Relaxed structures from a DFT study of interstitial B at the coincidence interface of C54 TiSi2(001) with Ta-terminated WC-type TaN(0001)

They can include metastable forms and reference structures, such as a clean host or a free molecule. Learned potentials proposed many of the starting structures, and made any amorphous part.

A periodic cell (BN57Si84Ta76Ti42), relaxed in r2SCAN with the first 59 atoms held:
260
Lattice="11.873 4.1324 0 2.3153 12.3972 0 0.4343 0.3208 24.1686" pbc="T T T"
Si 9.677 5.184 0.043
Si 1.862 6.778 0.019
Si 11.534 9.243 0.044
Si 6.886 9.517 0.03
Si 9.254 13.651 0
Si 4.654 2.365 0.056
Si 4.646 5.151 0.074
Si 6.914 6.719 0.055
Si 11.966 6.687 0.053
Ti 7.105 4.066 0.214
Ti 4.449 7.797 0.209
Si 2.211 9.549 0.192
Ti 6.93 12.13 0.25
Si 11.642 14.684 0.176
Ti 2.358 3.856 0.275
Ti 9.185 8.05 0.252
Ti 11.47 12.011 0.262
Ti 2.332 12.211 0.251
Si 2.337 1.17 0.476
Si 9.191 10.695 0.472
N 4.454 2.196 20.539
N 1.575 2.393 20.547
N 8.96 4.377 20.502
N 6.085 4.59 20.497
N 3.201 4.788 20.518
N 10.556 6.762 20.51
N 7.686 6.989 20.485
N 4.837 7.207 20.481
N 1.982 7.398 20.511
N 12.201 9.172 20.499
N 9.325 9.377 20.541
N 6.466 9.595 20.469
N 3.54 9.807 20.475
N 8.063 11.978 20.526
N 5.159 12.203 20.525
N 12.563 14.166 20.527
N 9.671 14.342 20.477
N 14.159 16.542 20.509
N 10.945 11.767 20.552
Ta 7.452 3.585 21.884
Ta 4.952 8.907 21.865
Ta 6.556 11.261 21.943
Ta 8.157 13.649 21.947
Ta 4.6 3.892 22.011
Ta 1.677 4.059 21.974
Ta 11.893 5.793 21.985
Ta 8.993 6.063 21.969
Ta 6.201 6.26 21.992
Ta 3.402 6.442 21.974
Ta 10.73 8.451 21.969
Ta 7.803 8.623 21.984
Ta 2.095 9.028 22.011
Ta 12.369 10.837 21.98
Ta 3.634 11.432 21.972
Ta 11.091 13.462 21.982
Ta 12.641 15.888 22.016
Ta 2.965 1.464 22.104
Ta 9.436 11.041 22.095
Si 5.025 10.939 24.163
Ti 3.361 5.921 2.218
Ti 8.183 5.927 2.21
Si 8.251 3.186 2.305
Si 5.749 4.521 2.29
Si 10.542 4.511 2.312
Si 0.975 4.554 2.294
Si 5.795 7.321 2.284
Si 10.568 7.303 2.268
Si 3.293 8.658 2.296
Ti 5.723 10.05 2.282
Si 12.858 11.475 2.322
Ti 8.133 14.199 2.312
Ti 1.028 1.827 2.393
Si 3.489 3.158 2.384
Si 8.054 8.696 2.363
Ti 10.511 10.03 2.395
Si 3.423 11.454 2.373
Si 8.1 11.472 2.424
Si 5.766 12.793 2.422
Si 10.436 12.797 2.408
Ti 12.867 14.193 2.372
Si 8.127 4.547 4.439
Ti 5.781 5.919 4.446
Ti 10.543 5.927 4.443
Si 3.428 7.29 4.427
Si 8.204 7.291 4.427
Si 5.713 8.641 4.42
Si 1.019 0.402 4.469
Ti 3.427 1.801 4.521
Si 1.075 3.219 4.5
Si 5.849 3.206 4.477
Si 3.368 4.551 4.457
Si 10.482 8.629 4.494
Ti 3.37 10.034 4.453
Ti 8.131 10.042 4.496
Ti 12.888 10.052 4.465
Si 5.764 11.411 4.461
Si 10.524 11.443 4.499
Si 8.093 12.83 4.508
Si 12.845 12.798 4.48
Ti 10.492 14.219 4.486
Si 12.885 15.586 4.48
Ti 6.941 7.964 6.536
Si 4.596 9.333 6.549
Si 2.184 2.494 6.64
Si 6.946 2.479 6.645
Ti 4.595 3.849 6.622
Ti 9.363 3.864 6.618
Si 2.245 5.226 6.628
Si 7.013 5.232 6.612
Si 11.766 5.263 6.56
Si 4.528 6.566 6.589
Si 9.298 6.572 6.599
Ti 2.198 7.953 6.584
Ti 11.706 7.989 6.632
Si 9.353 9.352 6.619
Si 2.161 10.719 6.562
Si 11.669 10.716 6.597
Si 6.925 10.8 6.553
Ti 4.567 12.126 6.557
Ti 9.319 12.134 6.616
Si 6.987 13.537 6.636
Si 11.713 13.499 6.59
Si 6.851 9.44 8.547
Si 4.56 10.701 8.623
Si 2.342 1.078 8.682
Si 6.891 6.628 8.691
Si 11.75 6.571 8.732
Ti 4.546 7.974 8.749
Si 2.246 9.379 8.665
Si 9.253 10.715 8.707
Ti 11.709 12.107 8.711
Si 11.694 14.831 8.746
Ti 14.07 16.259 8.659
Si 4.6 2.456 8.799
Si 9.428 5.21 8.822
Si 4.654 5.251 8.753
Si 2.134 6.582 8.758
Ti 9.356 7.938 8.771
Si 11.693 9.397 8.762
Ti 6.966 12.127 8.772
Si 9.406 13.501 8.78
Ti 2.222 3.859 8.855
Ti 7.028 3.862 8.855
Si 7.83 8.745 10.52
Si 3.499 11.455 10.586
Ti 1.24 1.717 10.797
Ti 3.357 5.741 10.842
Ti 8.046 6.026 10.806
Ti 10.273 9.88 10.832
Ti 5.737 10.051 10.817
Ti 13.027 14.242 10.811
Si 13.007 11.624 10.905
Si 10.496 12.578 10.907
Ti 8.28 14.382 10.866
Si 3.482 3.086 10.999
Si 8.497 3.069 11.027
Si 10.847 4.489 11.002
Si 5.776 4.637 11.012
Si 10.858 6.986 10.983
Si 5.679 7.415 10.997
Si 5.825 12.674 11.039
Si 3.433 8.576 11.071
Si 12.661 9.004 11.052
Si 8.074 11.52 11.066
B 9.226 7.845 11.53
Ta 3.662 11.469 13.133
Ta 2.985 1.501 13.239
Ta 4.586 3.872 13.246
Ta 6.168 6.231 13.239
Ta 7.803 8.656 13.157
Ta 12.331 10.779 13.245
Ta 11.017 13.506 13.226
Ta 7.381 3.682 13.263
Ta 1.78 4.045 13.274
Ta 11.952 5.795 13.272
Ta 9.115 6.074 13.264
Ta 10.754 8.444 13.259
Ta 4.929 8.866 13.293
Ta 2.008 9.043 13.269
Ta 9.475 11.104 13.264
Ta 6.538 11.255 13.307
Ta 12.588 15.804 13.26
Ta 3.308 6.513 13.369
Ta 8.143 13.598 13.368
N 1.583 2.396 14.735
N 8.938 4.381 14.723
N 6.064 4.6 14.746
N 10.587 6.783 14.738
N 7.706 6.996 14.686
N 12.235 9.143 14.739
N 9.324 9.379 14.681
N 6.436 9.595 14.724
N 3.541 9.815 14.71
N 10.943 11.78 14.725
N 5.154 12.204 14.707
N 12.54 14.155 14.731
N 9.654 14.388 14.738
N 14.147 16.534 14.698
N 4.464 2.201 14.752
N 3.21 4.811 14.757
N 4.836 7.2 14.758
N 1.913 7.419 14.768
N 8.054 11.954 14.773
Ta 7.824 8.652 16.143
Ta 3.662 11.476 16.144
Ta 2.963 1.466 16.176
Ta 7.463 3.649 16.166
Ta 4.58 3.861 16.182
Ta 1.706 4.073 16.181
Ta 11.958 5.817 16.169
Ta 9.081 6.044 16.159
Ta 6.205 6.264 16.164
Ta 3.32 6.474 16.19
Ta 10.703 8.432 16.165
Ta 4.936 8.87 16.164
Ta 2.05 9.087 16.172
Ta 12.313 10.824 16.177
Ta 9.436 11.035 16.175
Ta 6.548 11.256 16.175
Ta 11.044 13.433 16.169
Ta 8.163 13.647 16.191
Ta 12.654 15.828 16.162
N 4.46 2.192 17.635
N 1.585 2.406 17.632
N 8.964 4.373 17.612
N 6.082 4.588 17.618
N 3.203 4.8 17.632
N 10.579 6.765 17.617
N 7.704 6.987 17.608
N 4.824 7.199 17.616
N 1.939 7.417 17.629
N 12.199 9.154 17.626
N 9.32 9.375 17.616
N 6.442 9.592 17.608
N 3.551 9.815 17.608
N 10.934 11.764 17.627
N 8.056 11.977 17.63
N 5.162 12.203 17.62
N 12.546 14.159 17.621
N 9.667 14.372 17.623
N 14.158 16.548 17.614
Ta 4.941 8.869 19.047
Ta 2.962 1.467 19.099
Ta 7.466 3.641 19.057
Ta 4.582 3.856 19.082
Ta 1.702 4.074 19.084
Ta 11.954 5.819 19.078
Ta 9.081 6.039 19.064
Ta 6.201 6.255 19.059
Ta 3.326 6.466 19.075
Ta 10.698 8.433 19.074
Ta 7.825 8.655 19.059
Ta 2.057 9.084 19.073
Ta 12.319 10.822 19.08
Ta 9.442 11.039 19.096
Ta 6.554 11.261 19.068
Ta 3.667 11.478 19.063
Ta 11.053 13.426 19.076
Ta 8.166 13.644 19.077
Ta 12.661 15.823 19.073

A periodic cell (BN57Si84Ta76Ti42), relaxed in r2SCAN with the first 59 atoms held:
260
Lattice="11.873 4.1324 0 2.3153 12.3972 0 0.4343 0.3208 24.1686" pbc="T T T"
Si 9.677 5.184 0.043
Si 1.862 6.778 0.019
Si 11.534 9.243 0.044
Si 6.886 9.517 0.03
Si 9.254 13.651 0
Si 4.654 2.365 0.056
Si 4.646 5.151 0.074
Si 6.914 6.719 0.055
Si 11.966 6.687 0.053
Ti 7.105 4.066 0.214
Ti 4.449 7.797 0.209
Si 2.211 9.549 0.192
Ti 6.93 12.13 0.25
Si 11.642 14.684 0.176
Ti 2.358 3.856 0.275
Ti 9.185 8.05 0.252
Ti 11.47 12.011 0.262
Ti 2.332 12.211 0.251
Si 2.337 1.17 0.476
Si 9.191 10.695 0.472
N 4.454 2.196 20.539
N 1.575 2.393 20.547
N 8.96 4.377 20.502
N 6.085 4.59 20.497
N 3.201 4.788 20.518
N 10.556 6.762 20.51
N 7.686 6.989 20.485
N 4.837 7.207 20.481
N 1.982 7.398 20.511
N 12.201 9.172 20.499
N 9.325 9.377 20.541
N 6.466 9.595 20.469
N 3.54 9.807 20.475
N 8.063 11.978 20.526
N 5.159 12.203 20.525
N 12.563 14.166 20.527
N 9.671 14.342 20.477
N 14.159 16.542 20.509
N 10.945 11.767 20.552
Ta 7.452 3.585 21.884
Ta 4.952 8.907 21.865
Ta 6.556 11.261 21.943
Ta 8.157 13.649 21.947
Ta 4.6 3.892 22.011
Ta 1.677 4.059 21.974
Ta 11.893 5.793 21.985
Ta 8.993 6.063 21.969
Ta 6.201 6.26 21.992
Ta 3.402 6.442 21.974
Ta 10.73 8.451 21.969
Ta 7.803 8.623 21.984
Ta 2.095 9.028 22.011
Ta 12.369 10.837 21.98
Ta 3.634 11.432 21.972
Ta 11.091 13.462 21.982
Ta 12.641 15.888 22.016
Ta 2.965 1.464 22.104
Ta 9.436 11.041 22.095
Si 5.025 10.939 24.163
Ti 3.361 5.939 2.214
Ti 8.186 5.945 2.207
Si 8.254 3.201 2.301
Si 5.753 4.542 2.287
Si 10.545 4.526 2.308
Si 0.977 4.57 2.289
Si 5.797 7.342 2.284
Si 10.569 7.319 2.265
Si 3.298 8.677 2.296
Ti 5.726 10.07 2.282
Si 12.861 11.495 2.319
Ti 8.134 14.219 2.306
Ti 1.03 1.842 2.394
Si 3.489 3.177 2.383
Si 8.057 8.716 2.353
Ti 10.515 10.048 2.388
Si 3.423 11.473 2.378
Si 8.102 11.495 2.415
Si 5.769 12.81 2.423
Si 10.437 12.818 2.397
Ti 12.871 14.21 2.367
Si 8.122 4.571 4.427
Ti 5.771 5.941 4.442
Ti 10.537 5.946 4.433
Si 3.421 7.313 4.425
Si 8.191 7.318 4.419
Si 5.703 8.665 4.421
Si 1.01 0.424 4.479
Ti 3.412 1.829 4.516
Si 1.064 3.244 4.5
Si 5.833 3.231 4.467
Si 3.356 4.575 4.452
Si 10.478 8.648 4.478
Ti 3.362 10.054 4.455
Ti 8.117 10.069 4.475
Ti 12.882 10.077 4.457
Si 5.756 11.437 4.468
Si 10.518 11.469 4.484
Si 12.839 12.823 4.474
Si 8.076 12.856 4.495
Ti 10.482 14.243 4.478
Si 12.883 15.605 4.475
Ti 6.942 8.007 6.54
Si 2.168 2.532 6.64
Si 6.939 2.528 6.628
Ti 4.584 3.89 6.615
Ti 9.359 3.897 6.601
Si 2.236 5.262 6.627
Si 7.004 5.261 6.603
Si 11.761 5.319 6.577
Si 4.522 6.601 6.588
Si 9.292 6.593 6.565
Ti 2.192 7.988 6.58
Ti 11.691 8.026 6.633
Si 4.593 9.369 6.554
Si 9.356 9.417 6.575
Si 2.162 10.765 6.569
Si 6.922 10.803 6.555
Si 11.667 10.756 6.581
Ti 4.568 12.168 6.572
Ti 9.315 12.186 6.589
Si 11.711 13.546 6.576
Si 6.971 13.578 6.619
Si 6.939 9.456 8.609
Si 4.578 10.725 8.631
Si 2.299 1.138 8.699
Si 6.862 6.633 8.668
Ti 4.541 8.006 8.745
Ti 9.337 7.993 8.662
Si 2.248 9.415 8.663
Si 9.219 10.775 8.657
Ti 6.928 12.179 8.713
Ti 11.711 12.161 8.681
Si 9.389 13.566 8.74
Si 11.69 14.886 8.738
Ti 14.037 16.313 8.667
Si 4.563 2.492 8.793
Ti 7.001 3.902 8.841
Si 4.611 5.293 8.763
Si 9.387 5.257 8.793
Si 2.118 6.623 8.755
Si 11.668 6.647 8.793
Si 11.671 9.454 8.763
Ti 2.178 3.898 8.862
Si 7.967 8.578 10.557
Si 3.449 11.466 10.586
Ti 1.168 1.794 10.811
Ti 7.994 6.029 10.812
Ti 10.239 9.986 10.818
Ti 5.821 10.082 10.823
Si 10.554 12.706 10.839
Ti 13.025 14.29 10.805
Ti 3.273 5.76 10.858
Si 12.947 11.638 10.89
Ti 8.303 14.49 10.852
Si 3.461 3.1 11.001
Si 8.524 3.174 11.024
Si 10.793 4.63 11.024
Si 5.721 4.697 11.008
Si 10.368 7.19 11.014
Si 5.678 7.454 11.011
Si 3.423 8.664 11.042
Si 8.106 11.943 10.986
Si 5.621 12.644 11.018
Si 12.539 8.866 11.055
B 8.021 10.157 11.713
Ta 3.668 11.468 13.134
Ta 2.985 1.501 13.242
Ta 4.587 3.865 13.248
Ta 7.804 8.574 13.233
Ta 12.343 10.762 13.23
Ta 11.03 13.489 13.224
Ta 7.383 3.666 13.27
Ta 1.777 4.045 13.27
Ta 11.94 5.797 13.278
Ta 9.118 6.043 13.273
Ta 6.171 6.221 13.254
Ta 10.773 8.423 13.271
Ta 4.918 8.844 13.295
Ta 2.021 9.028 13.259
Ta 9.47 11.065 13.288
Ta 6.56 11.247 13.285
Ta 8.154 13.594 13.348
Ta 12.601 15.791 13.256
Ta 3.324 6.499 13.386
N 1.589 2.392 14.734
N 8.945 4.36 14.732
N 7.71 6.947 14.726
N 12.238 9.13 14.741
N 9.325 9.363 14.703
N 6.446 9.576 14.716
N 3.543 9.805 14.709
N 10.954 11.765 14.724
N 5.159 12.195 14.702
N 12.545 14.143 14.724
N 9.66 14.374 14.739
N 14.153 16.526 14.698
N 4.472 2.191 14.751
N 6.067 4.588 14.754
N 3.217 4.804 14.764
N 10.587 6.771 14.751
N 4.845 7.193 14.771
N 1.92 7.409 14.766
N 8.058 11.95 14.767
Ta 3.667 11.469 16.141
Ta 2.968 1.458 16.174
Ta 7.466 3.636 16.17
Ta 4.583 3.851 16.185
Ta 1.71 4.065 16.182
Ta 11.963 5.809 16.171
Ta 9.085 6.028 16.17
Ta 6.207 6.249 16.177
Ta 3.323 6.466 16.195
Ta 10.705 8.423 16.174
Ta 7.827 8.638 16.16
Ta 4.94 8.864 16.168
Ta 2.054 9.079 16.17
Ta 12.317 10.816 16.175
Ta 9.441 11.028 16.181
Ta 6.551 11.249 16.17
Ta 11.049 13.422 16.168
Ta 8.167 13.639 16.19
Ta 12.66 15.817 16.162
N 4.463 2.185 17.636
N 1.589 2.4 17.633
N 8.968 4.363 17.616
N 6.084 4.579 17.623
N 3.205 4.794 17.635
N 10.584 6.757 17.623
N 7.706 6.977 17.617
N 4.826 7.195 17.62
N 1.941 7.411 17.629
N 12.202 9.149 17.627
N 9.323 9.37 17.623
N 6.444 9.588 17.61
N 3.553 9.81 17.607
N 10.937 11.758 17.627
N 8.057 11.971 17.628
N 5.166 12.197 17.618
N 12.549 14.152 17.621
N 9.67 14.363 17.624
N 14.162 16.542 17.614
Ta 4.941 8.866 19.048
Ta 2.964 1.463 19.098
Ta 7.467 3.636 19.059
Ta 4.583 3.852 19.084
Ta 1.703 4.071 19.085
Ta 11.957 5.815 19.079
Ta 9.083 6.035 19.069
Ta 6.202 6.25 19.064
Ta 3.327 6.463 19.077
Ta 10.7 8.43 19.077
Ta 7.826 8.652 19.064
Ta 2.059 9.081 19.073
Ta 12.321 10.819 19.081
Ta 9.443 11.036 19.097
Ta 6.556 11.258 19.067
Ta 3.669 11.475 19.063
Ta 11.054 13.422 19.076
Ta 8.168 13.64 19.077
Ta 12.663 15.818 19.073

A periodic cell (BN57Si84Ta76Ti42), relaxed in r2SCAN with the first 59 atoms held:
260
Lattice="11.873 4.1324 0 2.3153 12.3972 0 0.4343 0.3208 24.1686" pbc="T T T"
Si 9.677 5.184 0.043
Si 1.862 6.778 0.019
Si 11.534 9.243 0.044
Si 6.886 9.517 0.03
Si 9.254 13.651 0
Si 4.654 2.365 0.056
Si 4.646 5.151 0.074
Si 6.914 6.719 0.055
Si 11.966 6.687 0.053
Ti 7.105 4.066 0.214
Ti 4.449 7.797 0.209
Si 2.211 9.549 0.192
Ti 6.93 12.13 0.25
Si 11.642 14.684 0.176
Ti 2.358 3.856 0.275
Ti 9.185 8.05 0.252
Ti 11.47 12.011 0.262
Ti 2.332 12.211 0.251
Si 2.337 1.17 0.476
Si 9.191 10.695 0.472
N 4.454 2.196 20.539
N 1.575 2.393 20.547
N 8.96 4.377 20.502
N 6.085 4.59 20.497
N 3.201 4.788 20.518
N 10.556 6.762 20.51
N 7.686 6.989 20.485
N 4.837 7.207 20.481
N 1.982 7.398 20.511
N 12.201 9.172 20.499
N 9.325 9.377 20.541
N 6.466 9.595 20.469
N 3.54 9.807 20.475
N 8.063 11.978 20.526
N 5.159 12.203 20.525
N 12.563 14.166 20.527
N 9.671 14.342 20.477
N 14.159 16.542 20.509
N 10.945 11.767 20.552
Ta 7.452 3.585 21.884
Ta 4.952 8.907 21.865
Ta 6.556 11.261 21.943
Ta 8.157 13.649 21.947
Ta 4.6 3.892 22.011
Ta 1.677 4.059 21.974
Ta 11.893 5.793 21.985
Ta 8.993 6.063 21.969
Ta 6.201 6.26 21.992
Ta 3.402 6.442 21.974
Ta 10.73 8.451 21.969
Ta 7.803 8.623 21.984
Ta 2.095 9.028 22.011
Ta 12.369 10.837 21.98
Ta 3.634 11.432 21.972
Ta 11.091 13.462 21.982
Ta 12.641 15.888 22.016
Ta 2.965 1.464 22.104
Ta 9.436 11.041 22.095
Si 5.025 10.939 24.163
Ti 3.365 5.92 2.214
Ti 8.186 5.929 2.203
Si 8.252 3.182 2.294
Si 5.752 4.522 2.285
Si 10.545 4.509 2.307
Si 0.978 4.554 2.297
Si 5.798 7.324 2.282
Si 10.57 7.304 2.262
Si 3.297 8.658 2.296
Ti 5.726 10.052 2.283
Si 12.861 11.469 2.319
Ti 8.132 14.199 2.303
Ti 1.03 1.825 2.395
Si 3.49 3.155 2.383
Si 8.056 8.701 2.359
Ti 10.514 10.028 2.388
Si 3.427 11.454 2.374
Si 8.1 11.472 2.42
Si 5.764 12.789 2.426
Si 10.431 12.798 2.396
Ti 12.87 14.19 2.367
Si 8.128 4.55 4.414
Ti 5.784 5.917 4.437
Ti 10.554 5.923 4.429
Si 3.439 7.287 4.424
Si 8.203 7.295 4.416
Si 5.718 8.64 4.422
Si 1.028 0.398 4.477
Ti 3.432 1.801 4.524
Si 1.084 3.219 4.502
Si 5.845 3.206 4.458
Si 3.375 4.55 4.453
Si 10.492 8.627 4.482
Ti 3.382 10.029 4.455
Ti 8.131 10.047 4.491
Ti 12.894 10.055 4.47
Si 5.779 11.412 4.476
Si 10.538 11.441 4.483
Si 8.09 12.833 4.499
Si 12.867 12.792 4.469
Ti 10.502 14.217 4.469
Si 12.906 15.582 4.466
Ti 6.96 7.977 6.542
Si 2.184 2.482 6.648
Si 6.972 2.496 6.608
Ti 4.606 3.844 6.615
Ti 9.363 3.87 6.567
Si 2.256 5.212 6.622
Si 7.016 5.233 6.594
Si 11.778 5.285 6.574
Si 4.537 6.565 6.588
Si 9.31 6.565 6.558
Ti 2.211 7.947 6.577
Ti 11.711 7.991 6.629
Si 4.619 9.338 6.556
Si 9.369 9.372 6.584
Si 2.185 10.728 6.56
Si 11.672 10.725 6.615
Si 6.924 10.758 6.586
Ti 4.579 12.127 6.573
Ti 9.325 12.124 6.582
Si 6.984 13.526 6.642
Si 11.707 13.466 6.563
Si 6.943 9.388 8.637
Si 4.606 10.697 8.64
Si 9.257 13.498 8.636
Si 11.861 14.834 8.575
Si 2.344 1.083 8.711
Si 2.136 6.553 8.739
Si 6.894 6.62 8.673
Ti 9.362 7.942 8.675
Si 2.286 9.375 8.662
Si 9.283 10.721 8.685
Ti 14.069 16.272 8.665
Si 4.609 2.464 8.817
Ti 7.045 3.858 8.817
Si 4.662 5.248 8.75
Si 9.438 5.232 8.76
Si 11.697 6.598 8.786
Ti 4.562 7.969 8.759
Si 11.713 9.401 8.768
Ti 6.98 12.114 8.792
Ti 11.722 12.157 8.761
Ti 2.213 3.84 8.863
B 10.661 13.983 10.06
Si 7.983 8.54 10.585
Si 3.465 11.424 10.594
Ti 1.201 1.756 10.814
Ti 3.366 5.711 10.837
Ti 8.022 5.937 10.792
Ti 10.225 9.816 10.811
Ti 5.791 10.043 10.819
Ti 12.974 14.233 10.784
Ti 8.44 14.419 10.849
Si 13.249 11.572 10.92
Si 3.498 3.049 11.011
Si 5.771 4.615 11.012
Si 10.825 4.594 11.004
Si 10.377 7.118 11.037
Si 5.701 7.426 11.016
Si 12.564 8.777 11.046
Si 8.55 3.33 11.111
Si 3.482 8.684 11.076
Si 8.109 11.658 11.103
Si 5.761 12.649 11.057
Si 10.849 12.189 11.174
Ta 7.824 8.648 13.139
Ta 3.671 11.469 13.141
Ta 2.971 1.503 13.25
Ta 4.577 3.87 13.25
Ta 6.172 6.227 13.242
Ta 12.32 10.803 13.218
Ta 7.37 3.674 13.301
Ta 1.777 4.049 13.276
Ta 11.934 5.798 13.276
Ta 9.109 6.057 13.27
Ta 10.751 8.434 13.265
Ta 4.942 8.867 13.293
Ta 2.009 9.068 13.282
Ta 9.463 11.066 13.268
Ta 6.537 11.253 13.306
Ta 11.01 13.534 13.292
Ta 12.606 15.808 13.269
Ta 3.296 6.526 13.353
Ta 8.14 13.594 13.354
N 1.579 2.4 14.735
N 8.941 4.373 14.738
N 10.582 6.78 14.745
N 7.704 6.986 14.692
N 12.232 9.148 14.728
N 9.326 9.376 14.691
N 6.446 9.587 14.716
N 3.541 9.816 14.712
N 10.936 11.786 14.724
N 5.152 12.204 14.711
N 14.151 16.538 14.706
N 4.458 2.202 14.753
N 6.053 4.604 14.757
N 3.209 4.822 14.756
N 4.833 7.201 14.753
N 1.909 7.426 14.762
N 8.054 11.957 14.773
N 12.54 14.161 14.751
N 9.636 14.386 14.766
Ta 7.824 8.649 16.142
Ta 3.663 11.477 16.148
Ta 2.961 1.467 16.178
Ta 7.458 3.649 16.18
Ta 4.574 3.864 16.185
Ta 1.703 4.078 16.178
Ta 11.957 5.82 16.171
Ta 9.079 6.045 16.164
Ta 6.202 6.265 16.166
Ta 3.317 6.477 16.186
Ta 10.701 8.433 16.167
Ta 4.937 8.869 16.163
Ta 2.05 9.088 16.177
Ta 12.31 10.825 16.172
Ta 9.434 11.035 16.178
Ta 6.549 11.254 16.174
Ta 11.041 13.432 16.183
Ta 8.156 13.646 16.195
Ta 12.654 15.829 16.173
N 4.457 2.192 17.638
N 1.584 2.408 17.633
N 8.963 4.373 17.618
N 6.079 4.59 17.622
N 3.2 4.803 17.632
N 10.579 6.766 17.62
N 7.702 6.987 17.61
N 4.823 7.2 17.615
N 1.937 7.417 17.628
N 12.198 9.157 17.625
N 9.319 9.375 17.619
N 6.442 9.591 17.608
N 3.551 9.815 17.609
N 10.933 11.762 17.63
N 8.053 11.976 17.631
N 5.162 12.203 17.621
N 12.546 14.159 17.627
N 9.663 14.371 17.63
N 14.158 16.549 17.617
Ta 4.941 8.869 19.047
Ta 2.961 1.467 19.1
Ta 7.464 3.642 19.061
Ta 4.58 3.857 19.083
Ta 1.701 4.075 19.083
Ta 11.954 5.82 19.079
Ta 9.08 6.04 19.066
Ta 6.2 6.255 19.061
Ta 3.325 6.466 19.074
Ta 10.697 8.434 19.075
Ta 7.824 8.655 19.059
Ta 2.057 9.084 19.075
Ta 12.319 10.822 19.08
Ta 9.441 11.038 19.097
Ta 6.554 11.26 19.068
Ta 3.667 11.478 19.064
Ta 11.052 13.425 19.08
Ta 8.164 13.643 19.079
Ta 12.66 15.823 19.076
